Relaxed structures from a DFT study of these cases:
- Mg on In's site with added H near the interface of amorphous Al2O3 on amorphous In3GaZn2O8
- Mg on In's site near the interface of amorphous Al2O3 on amorphous In3GaZn2O8

They can include metastable forms and reference structures, such as a clean host or a free molecule. Learned potentials proposed many of the starting structures, and made any amorphous part.

A periodic cell (Al52Ga10HIn29MgO158Zn20, charge +1, net moment 1 μB), relaxed in r2SCAN:
271
Lattice="11 0 0 0 11 0 0 0 26.1985" pbc="T T T"
O 7.536 9.476 0.249
O 0.328 10.066 0.211
In 8.243 3.516 0.401
In 2.555 3.758 0.647
O 5.547 7.16 0.63
Zn 6.926 0.236 0.817
Zn 3.588 0.346 0.771
O 9.21 5.186 1.029
Ga 5.732 5.272 1.057
In 3.47 7.462 1.108
In 9.392 9.113 1.082
O 5.973 3.196 1.162
O 1.317 7.733 1.162
O 3.854 5.225 1.427
In 0.079 6.036 1.416
Zn 0.052 2.427 1.623
O 9.185 2.24 1.717
O 3.27 9.684 1.744
O 3.296 2.044 1.914
Zn 1.334 9.713 1.959
O 1.037 3.984 2.276
O 5.853 0.111 2.447
O 9.439 7.499 2.416
O 0.866 0.796 2.565
O 8.85 10.523 2.579
Zn 8.446 5.739 2.731
In 5.331 2.126 2.806
O 6.51 5.637 2.784
O 3.939 7.28 3.174
Zn 4.135 5.202 3.424
Ga 10.326 0.103 3.504
Ga 2.342 1.546 3.467
Zn 8.879 2.739 3.535
O 0.569 6.521 3.62
O 0.243 9.448 3.637
In 4.285 9.475 3.572
O 7.166 1.984 3.944
O 9.435 4.516 4.032
Ga 10.193 7.744 4.122
O 4.713 3.536 4.227
In 7.267 10.706 4.152
O 3.566 0.398 4.284
In 0.648 4.452 4.321
Zn 2.311 7.138 4.289
O 6.137 8.939 4.269
O 10.052 1.508 4.614
In 6.406 6.897 4.598
O 2.658 5.303 4.826
O 1.783 2.587 4.885
O 8.536 7.134 5.021
O 2.939 8.739 5.225
Zn 1.171 9.505 5.383
In 6.336 2.893 5.636
O 8.845 10.169 5.574
O 6.846 5.013 5.741
O 10.847 8.107 5.904
O 6.364 0.524 5.997
Zn 4.328 0.533 6.054
In 8.968 5.015 6.074
In 3.17 3.891 6.165
O 0.119 4.856 6.322
O 5.118 6.906 6.288
In 9.153 1.046 6.47
Zn 1.189 1.603 6.5
O 4.542 2.406 6.646
O 8.157 2.968 6.767
In 8.882 8.421 6.846
O 1.165 10.682 6.868
Zn 0.401 6.584 7.075
In 3.876 8.283 7.12
Zn 5.836 5.486 7.363
O 10.632 2.014 7.486
O 4.298 10.329 7.614
O 2.128 2.851 7.717
O 9.372 6.447 7.665
O 1.786 7.785 7.879
O 7.147 8.75 7.957
In 6.434 10.777 8.006
O 4.165 4.744 8.147
Ga 0.936 9.485 8.226
O 8.369 0.57 8.384
In 4.005 2.59 8.726
O 10.176 9.184 8.794
O 5.948 1.719 8.934
In 7.775 2.784 8.866
O 6.821 4.844 8.946
In 0.387 3.053 9.082
O 4.346 8.056 9.231
Zn 8.645 5.612 9.254
O 9.457 3.864 9.694
Zn 2.321 7.51 9.828
O 1.821 9.684 9.849
In 6.541 8.156 9.866
In 3.956 10.134 9.873
O 3.264 1.112 10.022
In 9.278 0.077 10.171
In 4.806 5.239 10.154
O 6.076 10.201 10.199
Ga 10.161 8.054 10.325
O 10.851 1.378 10.361
O 1.876 3.719 10.364
O 8.503 7.219 10.395
Zn 1.482 0.463 10.648
O 0.539 6.907 10.579
O 4.662 3.255 10.76
Zn 5.974 1.621 10.936
O 7.967 1.674 10.878
O 3.214 6.37 11.134
O 5.993 6.596 11.183
O 9.884 9.524 11.512
Ga 3.019 2.718 11.567
In 9.259 2.964 11.842
In 1.451 5.3 11.77
O 3.748 9.518 12.022
Zn 7.822 6.381 12.106
Mg 4.489 7.554 12.19
O 2.1 1.265 12.328
O 10.861 4.055 12.408
O 7.934 4.52 12.554
O 5.303 1.19 12.693
O 2.882 4.056 12.844
O 6.094 8.543 12.783
Zn 5.461 10.312 12.848
O 10.015 1.411 13.276
Ga 9.903 8.967 13.285
O 8.665 7.582 13.447
Ga 0.827 1.447 13.6
In 2.401 9.507 13.563
O 0.615 8.366 13.727
H 2.847 6.676 13.795
O 3.447 7.428 13.916
O 0.991 5.694 14.034
Al 10.998 4.257 14.135
Ga 5.909 2.021 14.202
O 5.673 3.863 14.221
Al 7.517 4.211 14.24
Zn 3.824 4.335 14.402
O 7.709 2.413 14.455
In 7.114 8.472 14.589
O 1.281 10.947 14.569
O 0.933 2.89 14.728
O 6.364 10.464 14.65
O 9.398 9.92 14.809
O 9.453 4.529 14.959
Al 0.683 7.104 14.981
In 9.143 1.073 15.194
O 7.255 5.698 15.32
O 3.056 9.353 15.602
O 5.239 1.556 15.92
O 4.016 5.762 15.882
Al 8.944 5.943 15.928
O 10.15 7.258 15.857
Al 3.635 7.634 15.897
O 5.581 7.672 15.935
O 1.909 6.91 16.202
Al 1.829 10.504 16.248
Al 6.139 0.052 16.289
O 3.009 3.518 16.265
Al 9.728 8.976 16.314
Al 5.745 5.836 16.368
Al 1.21 2.635 16.496
O 8.037 8.484 16.611
O 10.376 2.062 16.675
Al 2.352 5.193 16.678
O 7.824 0.385 16.779
O 2.051 1.133 16.854
O 0.278 9.703 16.914
Al 4.533 2.851 16.953
O 0.637 4.324 17.009
O 5.721 4.171 17.199
Al 9.758 3.566 17.401
O 5.466 9.838 17.374
O 8.863 5.141 17.498
Al 6.505 8.265 17.488
O 8.021 2.872 17.83
O 6.596 6.405 17.945
O 3.828 7.762 17.855
Al 7.243 4.446 18.106
O 2.58 10.24 18.159
Al 7.899 1.214 18.342
O 4.19 2.027 18.447
O 2.529 5.312 18.432
Al 4.08 9.41 18.368
Al 2.521 1.129 18.697
Al 0.814 9.623 18.655
O 1.412 2.583 18.773
Al 2.686 6.966 18.952
Al 1.091 4.382 19.081
O 6.447 0.601 19.158
O 10.184 3.499 19.181
O 1.307 8.009 19.156
O 6.788 8.552 19.24
O 10.128 9.105 19.256
O 9.318 0.882 19.355
O 0.015 5.764 19.436
O 0.794 0.217 19.534
Al 10.873 1.855 19.527
Al 7.183 6.817 19.683
O 7.476 4.759 19.857
Al 10.638 7.45 19.904
Al 5.055 1.559 19.965
Al 9.41 5.051 19.959
O 8.897 6.824 20.021
O 4.502 9.377 20.144
Al 6.354 10.006 20.297
Al 9.45 10.356 20.262
O 3.328 0.886 20.386
O 3.403 6.796 20.548
O 1.814 4.322 20.89
O 5.902 6.41 20.865
O 5.887 2.855 20.96
O 7.945 10.226 21.073
O 0.425 1.911 21.26
Al 6.102 4.657 21.321
Al 4.798 7.781 21.307
O 5.541 0.388 21.386
Al 0.935 0.199 21.456
O 2.055 9.833 21.543
Al 3.769 10.501 21.489
O 9.807 4.649 21.635
Al 2.912 5.51 21.643
O 0.12 7.443 21.619
O 10.393 10.411 21.728
O 6.137 8.808 21.967
Al 1.345 3.107 22.085
O 4.332 4.59 22.206
Al 6.474 1.701 22.303
Al 1.669 8.166 22.392
Al 0.078 5.77 22.53
O 3.593 8.279 22.589
O 8.139 2.294 22.69
Al 7.525 9.586 22.665
O 7.15 4.862 22.827
O 1.854 6.313 22.804
O 2.736 2.42 23
Al 8.783 4.09 22.975
O 0.611 4.054 23.331
O 3.952 10.922 23.299
O 0.985 0.424 23.427
Al 10.421 10.008 23.43
Al 4.11 3.413 23.517
O 8.947 8.908 23.477
O 6.999 0.092 23.575
O 5.555 2.398 23.69
O 9.791 5.895 23.778
Al 2.618 0.867 23.881
O 0.71 8.81 23.863
O 4.963 6.432 24.087
Al 6.513 5.76 24.239
Al 4.101 7.902 24.218
Al 8.501 1.493 24.262
Al 9.208 7.385 24.427
Al 5.379 10.8 24.359
O 9.802 0.323 24.57
O 9.309 3.362 24.602
O 7.512 7.115 24.847
O 5.344 9.094 24.823
Al 0.039 3.852 24.964
O 3.975 3.393 25.302
Al 0.498 0.608 25.366
O 2.777 8.043 25.354
O 2.317 0.619 25.558
Al 5.657 2.592 25.599
O 6.558 4.6 25.579
Al 0.983 8.407 25.628
O 7.429 1.784 25.662
O 5.159 0.765 25.839
O 10.227 7.765 25.811
Al 6.51 8.211 25.834
O 0.428 2.333 25.861
O 0.985 4.956 25.971

A periodic cell (Al52Ga10HIn29MgO158Zn20, charge +2), relaxed in r2SCAN:
271
Lattice="11 0 0 0 11 0 0 0 26.1985" pbc="T T T"
O 0.328 10.069 0.213
O 7.531 9.47 0.257
In 8.253 3.511 0.374
In 2.553 3.762 0.642
O 5.556 7.152 0.641
Zn 6.9 0.221 0.819
Zn 3.575 0.349 0.768
O 9.21 5.175 1.041
Ga 5.734 5.262 1.057
In 3.478 7.462 1.108
In 9.391 9.12 1.083
O 5.969 3.194 1.167
O 1.324 7.736 1.169
O 3.854 5.224 1.431
In 0.074 6.047 1.406
Zn 0.059 2.433 1.612
O 9.19 2.256 1.724
O 3.27 9.688 1.744
O 3.298 2.047 1.919
Zn 1.334 9.709 1.957
O 1.037 3.986 2.279
O 9.425 7.505 2.422
O 5.846 0.104 2.466
O 0.864 0.802 2.561
O 8.848 10.535 2.581
Zn 8.441 5.738 2.732
In 5.328 2.128 2.81
O 6.504 5.628 2.798
O 3.947 7.287 3.179
Zn 4.137 5.205 3.419
Ga 10.331 0.112 3.495
Ga 2.339 1.545 3.464
Zn 8.877 2.74 3.541
O 0.561 6.529 3.62
O 0.239 9.453 3.639
In 4.288 9.484 3.567
O 7.164 1.985 3.947
O 9.426 4.515 4.04
Ga 10.184 7.748 4.123
O 4.712 3.538 4.243
In 7.267 10.706 4.156
O 3.558 0.399 4.292
In 0.643 4.461 4.315
Zn 2.308 7.144 4.275
O 6.125 8.945 4.306
O 10.049 1.505 4.62
In 6.402 6.898 4.592
O 2.654 5.308 4.815
O 1.781 2.586 4.886
O 8.528 7.131 5.03
O 2.932 8.741 5.229
Zn 1.165 9.509 5.382
In 6.342 2.884 5.645
O 8.828 10.165 5.592
O 6.84 5.014 5.765
O 10.838 8.115 5.907
O 6.362 0.53 6.004
Zn 4.327 0.527 6.055
In 3.184 3.876 6.123
In 8.969 5.017 6.079
O 0.12 4.865 6.318
O 5.104 6.889 6.288
In 9.163 1.038 6.476
Zn 1.188 1.617 6.504
O 4.542 2.401 6.655
O 8.166 2.966 6.77
In 8.871 8.415 6.855
O 1.133 10.697 6.864
Zn 0.401 6.591 7.071
In 3.867 8.284 7.116
Zn 5.826 5.485 7.365
O 10.635 2.053 7.473
O 4.297 10.324 7.616
O 2.125 2.875 7.709
O 9.372 6.446 7.671
O 1.779 7.794 7.878
O 7.135 8.741 7.971
In 6.435 10.774 8.009
O 4.169 4.752 8.154
Ga 0.925 9.492 8.226
O 8.373 0.574 8.387
In 4.003 2.594 8.724
O 10.167 9.186 8.792
O 5.947 1.723 8.937
In 7.78 2.776 8.869
O 6.813 4.845 8.932
In 0.382 3.07 9.095
O 4.318 8.052 9.234
Zn 8.639 5.613 9.256
O 9.447 3.868 9.697
Zn 2.333 7.513 9.824
O 1.814 9.692 9.845
In 6.549 8.165 9.894
In 3.948 10.14 9.875
O 3.254 1.119 10.011
In 9.276 0.078 10.182
In 4.806 5.236 10.166
O 6.067 10.207 10.191
O 10.852 1.378 10.338
Ga 10.164 8.06 10.324
O 1.88 3.737 10.361
O 8.51 7.216 10.399
Zn 1.477 0.465 10.648
O 0.555 6.919 10.564
O 4.657 3.253 10.762
Zn 5.971 1.619 10.937
O 7.964 1.673 10.88
O 3.215 6.374 11.142
O 5.993 6.592 11.181
O 9.885 9.525 11.511
Ga 3.01 2.724 11.563
In 1.438 5.315 11.774
In 9.242 2.965 11.861
O 3.749 9.521 12.017
Zn 7.829 6.388 12.117
Mg 4.503 7.563 12.2
O 2.093 1.279 12.32
O 10.861 4.051 12.398
O 7.922 4.524 12.546
O 5.298 1.188 12.689
O 2.889 4.074 12.84
O 6.116 8.556 12.76
Zn 5.464 10.312 12.851
O 10.013 1.41 13.27
Ga 9.906 8.972 13.288
O 8.672 7.583 13.45
Ga 0.823 1.446 13.601
In 2.405 9.502 13.565
O 0.618 8.366 13.719
H 2.856 6.678 13.795
O 3.455 7.43 13.915
O 0.985 5.7 14.015
Al 10.994 4.26 14.128
Ga 5.908 2.019 14.201
O 5.668 3.86 14.21
Al 7.51 4.215 14.236
O 7.71 2.415 14.437
Zn 3.823 4.333 14.416
In 7.112 8.474 14.583
O 6.364 10.47 14.647
O 1.287 10.947 14.562
O 0.941 2.898 14.717
O 9.4 9.925 14.808
O 9.448 4.536 14.939
Al 0.682 7.105 14.975
In 9.136 1.073 15.192
O 7.252 5.701 15.314
O 3.057 9.353 15.6
O 5.238 1.558 15.916
O 4.019 5.765 15.884
Al 8.942 5.944 15.92
O 10.15 7.259 15.853
Al 3.637 7.636 15.899
O 5.583 7.676 15.933
O 1.91 6.907 16.192
Al 1.83 10.505 16.246
Al 6.135 0.054 16.289
O 3.013 3.522 16.255
Al 9.729 8.977 16.313
Al 5.747 5.842 16.37
Al 1.209 2.637 16.49
O 8.037 8.489 16.606
O 10.376 2.069 16.66
Al 2.352 5.195 16.68
O 7.82 0.389 16.777
O 2.05 1.136 16.848
O 0.28 9.704 16.91
Al 4.536 2.855 16.951
O 0.639 4.325 17.007
O 5.726 4.173 17.195
Al 9.756 3.564 17.405
O 5.467 9.84 17.375
O 8.864 5.139 17.488
Al 6.509 8.27 17.487
O 8.023 2.871 17.833
O 6.6 6.408 17.945
O 3.827 7.764 17.853
Al 7.246 4.448 18.104
O 2.581 10.242 18.155
Al 7.899 1.213 18.343
O 4.189 2.029 18.442
O 2.528 5.312 18.432
Al 4.081 9.412 18.369
Al 2.522 1.128 18.692
Al 0.814 9.622 18.651
O 1.41 2.579 18.77
Al 2.688 6.967 18.951
Al 1.096 4.375 19.082
O 6.447 0.601 19.161
O 10.184 3.498 19.185
O 1.306 8.006 19.153
O 6.793 8.554 19.241
O 10.127 9.102 19.251
O 9.319 0.879 19.354
O 0.795 0.212 19.534
Al 10.874 1.851 19.529
O 0.019 5.757 19.453
Al 7.186 6.818 19.683
O 7.48 4.761 19.856
Al 10.639 7.45 19.896
Al 5.053 1.56 19.959
Al 9.408 5.044 19.973
O 8.902 6.821 20.025
O 4.505 9.377 20.146
Al 6.356 10.006 20.299
Al 9.45 10.352 20.261
O 3.332 0.886 20.381
O 3.408 6.795 20.544
O 1.82 4.312 20.885
O 5.906 6.412 20.868
O 5.882 2.86 20.953
O 7.947 10.224 21.079
O 0.424 1.906 21.262
Al 6.1 4.66 21.32
Al 4.799 7.781 21.306
O 5.543 0.39 21.391
Al 0.935 0.193 21.453
O 2.062 9.832 21.548
Al 3.773 10.507 21.487
Al 2.917 5.503 21.631
O 0.128 7.437 21.616
O 9.797 4.641 21.651
O 10.398 10.396 21.725
O 6.136 8.81 21.972
Al 1.353 3.099 22.083
O 4.332 4.589 22.209
Al 6.459 1.712 22.291
Al 1.68 8.17 22.397
Al 0.076 5.755 22.541
O 3.595 8.265 22.594
O 8.13 2.267 22.69
Al 7.531 9.573 22.667
O 7.15 4.847 22.827
O 1.851 6.311 22.786
O 2.741 2.409 22.997
Al 8.765 4.041 22.966
O 0.626 4.052 23.328
O 3.953 10.914 23.303
O 0.98 0.416 23.43
Al 10.428 10.002 23.429
Al 4.108 3.409 23.519
O 8.955 8.898 23.478
O 7.013 0.078 23.597
O 5.554 2.392 23.692
O 9.829 5.906 23.804
Al 2.616 0.858 23.88
O 0.713 8.801 23.865
O 4.97 6.423 24.1
Al 6.522 5.751 24.241
Al 4.107 7.893 24.222
Al 8.451 1.42 24.252
Al 9.219 7.383 24.437
Al 5.378 10.79 24.363
O 9.795 0.307 24.571
O 9.302 3.371 24.597
O 5.347 9.085 24.829
O 7.521 7.105 24.852
Al 0.03 3.863 24.954
O 3.975 3.391 25.304
Al 0.489 0.612 25.362
O 2.78 8.036 25.356
O 2.31 0.627 25.558
Al 5.653 2.588 25.603
O 6.562 4.59 25.582
Al 0.987 8.408 25.631
O 7.424 1.773 25.671
O 5.155 0.758 25.844
O 10.231 7.765 25.829
Al 6.515 8.2 25.835
O 0.415 2.338 25.856
O 0.983 4.957 25.973

A periodic cell (Al52Ga10HIn29MgO158Zn20, charge -1, net moment 1 μB), relaxed in r2SCAN:
271
Lattice="11 0 0 0 11 0 0 0 26.1985" pbc="T T T"
O 7.543 9.474 0.246
O 0.342 10.071 0.21
In 8.248 3.521 0.39
In 2.558 3.757 0.643
O 5.551 7.165 0.627
Zn 6.936 0.233 0.828
Zn 3.591 0.35 0.781
O 9.223 5.192 1.018
O 5.969 3.192 1.147
Ga 5.736 5.273 1.053
In 3.475 7.467 1.112
In 9.394 9.108 1.099
O 1.319 7.732 1.161
O 3.856 5.229 1.416
In 0.092 6.029 1.434
Zn 0.049 2.436 1.628
O 9.18 2.259 1.722
O 3.271 9.685 1.749
O 3.285 2.05 1.911
Zn 1.336 9.72 1.969
O 1.034 4.002 2.274
O 5.849 0.123 2.436
O 9.442 7.498 2.432
O 0.863 0.809 2.567
O 8.851 10.532 2.576
Zn 8.457 5.732 2.731
In 5.334 2.131 2.802
O 6.525 5.643 2.761
O 3.93 7.276 3.173
Zn 4.134 5.204 3.426
Ga 10.326 0.108 3.511
Ga 2.337 1.566 3.483
Zn 8.866 2.748 3.55
O 0.568 6.531 3.631
O 0.243 9.455 3.641
In 4.276 9.472 3.594
O 7.16 1.984 3.949
O 9.441 4.524 4.033
O 4.722 3.541 4.193
Ga 10.184 7.747 4.152
O 6.156 8.936 4.203
In 7.262 10.72 4.177
O 3.552 0.399 4.278
In 0.65 4.455 4.333
Zn 2.311 7.142 4.313
O 10.039 1.513 4.609
In 6.421 6.902 4.596
O 2.665 5.307 4.826
O 1.769 2.604 4.894
O 8.535 7.155 5.042
O 2.945 8.736 5.239
Zn 1.176 9.504 5.399
In 6.313 2.903 5.644
O 8.83 10.18 5.601
O 6.846 5.02 5.7
O 10.836 8.126 5.921
O 6.325 0.515 5.989
Zn 4.296 0.546 6.066
In 8.959 5.013 6.092
In 3.136 3.954 6.241
O 0.119 4.888 6.319
O 5.163 6.965 6.293
In 9.184 1.066 6.495
Zn 1.196 1.623 6.548
O 4.504 2.426 6.618
O 8.145 2.974 6.74
In 8.858 8.441 6.908
O 1.157 10.689 6.87
Zn 0.384 6.608 7.105
In 3.895 8.285 7.166
Zn 5.874 5.524 7.362
O 10.628 2.039 7.526
O 4.286 10.333 7.604
O 9.365 6.454 7.677
O 2.125 2.884 7.752
O 1.787 7.799 7.895
In 6.422 10.786 8.017
O 4.161 4.777 8.096
O 7.178 8.78 8.11
Ga 0.929 9.505 8.237
O 8.363 0.579 8.382
In 4.008 2.603 8.729
O 10.168 9.186 8.799
O 5.957 1.768 8.888
In 7.789 2.812 8.86
O 6.843 4.83 8.912
In 0.392 3.077 9.12
Zn 8.611 5.64 9.279
O 4.375 8.091 9.269
O 9.456 3.891 9.71
Zn 2.293 7.558 9.872
O 1.777 9.7 9.866
In 3.923 10.14 9.888
O 3.247 1.105 9.96
In 4.748 5.283 10.103
In 6.564 8.282 10.116
In 9.283 0.091 10.168
O 6.04 10.351 10.198
O 10.847 1.392 10.391
O 1.858 3.804 10.397
O 8.504 7.225 10.441
Ga 10.149 8.072 10.351
O 0.519 6.929 10.616
Zn 1.506 0.509 10.674
O 4.634 3.292 10.732
Zn 5.967 1.574 10.892
O 7.971 1.682 10.867
O 3.201 6.404 11.119
O 5.999 6.508 11.172
O 9.853 9.534 11.529
Ga 3.016 2.842 11.608
In 9.28 2.942 11.841
In 1.443 5.372 11.868
O 3.732 9.521 11.985
Zn 7.828 6.352 12.134
Mg 4.503 7.571 12.232
O 2.117 1.379 12.31
O 10.89 3.99 12.433
O 6.261 8.62 12.509
O 8.005 4.511 12.619
O 5.3 1.253 12.671
Zn 5.47 10.351 12.764
O 2.917 4.154 12.903
H 5.376 5.807 13.038
O 10.037 1.399 13.3
Ga 9.911 8.948 13.299
O 8.686 7.546 13.493
Ga 0.864 1.426 13.61
In 2.485 9.345 13.599
O 0.615 8.336 13.734
Zn 4.135 5.074 13.963
O 0.883 5.656 14.034
O 3.559 7.45 13.955
Ga 5.853 2.084 14.179
Al 10.976 4.191 14.166
O 5.716 3.928 14.28
Al 7.574 4.192 14.298
O 7.683 2.387 14.467
In 7.047 8.449 14.478
O 1.357 10.896 14.503
O 6.292 10.389 14.644
O 0.928 2.847 14.77
O 9.427 9.925 14.808
Al 0.731 7.068 14.974
O 9.459 4.453 15.076
In 9.149 1.068 15.201
O 7.301 5.675 15.377
O 3.053 9.325 15.685
Al 3.662 7.594 15.806
O 5.233 1.558 15.895
O 4.065 5.725 15.893
O 10.202 7.236 15.884
O 5.626 7.649 15.926
Al 8.973 5.953 15.983
Al 6.126 0.04 16.245
O 1.945 6.854 16.199
Al 1.807 10.482 16.202
Al 9.739 8.95 16.287
O 2.952 3.468 16.403
Al 5.775 5.816 16.394
Al 1.25 2.622 16.534
O 8.064 8.453 16.588
O 10.382 2.02 16.715
Al 2.42 5.153 16.654
O 7.805 0.377 16.763
O 2.032 1.077 16.863
Al 4.518 2.852 16.931
O 0.282 9.692 16.91
O 0.604 4.301 17.054
O 5.725 4.154 17.24
Al 9.784 3.57 17.369
O 5.488 9.838 17.377
Al 6.536 8.268 17.458
O 8.884 5.151 17.567
O 8.036 2.867 17.814
O 3.867 7.731 17.858
O 6.611 6.398 17.963
Al 7.256 4.429 18.119
O 2.593 10.226 18.226
Al 7.907 1.208 18.316
Al 4.09 9.384 18.335
O 4.212 1.978 18.428
O 2.532 5.301 18.426
Al 0.829 9.608 18.645
Al 2.541 1.103 18.682
O 1.423 2.553 18.778
Al 2.697 6.955 18.922
Al 1.086 4.368 19.033
O 1.311 7.99 19.147
O 6.472 0.601 19.173
O 10.186 3.483 19.183
O 6.813 8.556 19.227
O 10.138 9.09 19.262
O 9.312 0.872 19.352
O 0.772 0.192 19.545
Al 10.874 1.842 19.506
O 0.026 5.75 19.454
Al 7.193 6.824 19.674
O 7.476 4.736 19.875
Al 9.416 5.036 19.936
Al 10.647 7.438 19.897
Al 5.061 1.548 19.951
O 8.902 6.811 20.028
O 4.522 9.372 20.139
Al 6.369 10.008 20.273
Al 9.463 10.349 20.254
O 3.328 0.892 20.401
O 3.406 6.795 20.536
O 1.823 4.308 20.88
O 5.911 6.412 20.861
O 5.88 2.849 20.959
O 7.956 10.213 21.071
O 0.423 1.899 21.257
Al 6.114 4.656 21.303
Al 4.801 7.783 21.287
Al 0.939 0.188 21.434
O 5.548 0.379 21.387
Al 3.777 10.498 21.475
O 9.8 4.646 21.633
Al 2.914 5.502 21.619
O 0.125 7.442 21.617
O 2.063 9.827 21.551
O 10.396 10.406 21.732
O 6.143 8.795 21.978
Al 1.35 3.098 22.069
O 4.337 4.591 22.201
Al 6.468 1.7 22.288
Al 1.676 8.154 22.385
Al 0.081 5.763 22.515
O 3.599 8.263 22.587
O 8.136 2.278 22.683
Al 7.533 9.576 22.657
O 7.153 4.852 22.824
O 1.86 6.3 22.791
O 2.738 2.413 22.998
Al 8.779 4.063 22.956
O 0.614 4.041 23.321
O 3.956 10.913 23.297
O 0.985 0.412 23.44
Al 10.436 10.008 23.43
Al 4.112 3.41 23.507
O 8.957 8.908 23.477
O 7.011 0.083 23.581
O 5.558 2.392 23.684
O 9.822 5.905 23.786
Al 2.621 0.859 23.876
O 0.717 8.799 23.864
O 4.97 6.423 24.103
Al 6.523 5.758 24.234
Al 4.108 7.894 24.215
Al 8.483 1.463 24.254
Al 9.222 7.388 24.427
Al 5.383 10.793 24.354
O 9.802 0.319 24.573
O 9.306 3.365 24.59
O 7.522 7.115 24.84
O 5.349 9.089 24.821
Al 0.036 3.86 24.954
O 3.981 3.394 25.293
Al 0.503 0.613 25.366
O 2.785 8.043 25.354
O 2.325 0.634 25.558
Al 5.655 2.582 25.595
O 6.573 4.606 25.578
Al 0.987 8.408 25.631
O 7.431 1.78 25.66
O 5.158 0.76 25.831
O 10.226 7.779 25.818
Al 6.518 8.209 25.829
O 0.418 2.338 25.86
O 0.991 4.956 25.965
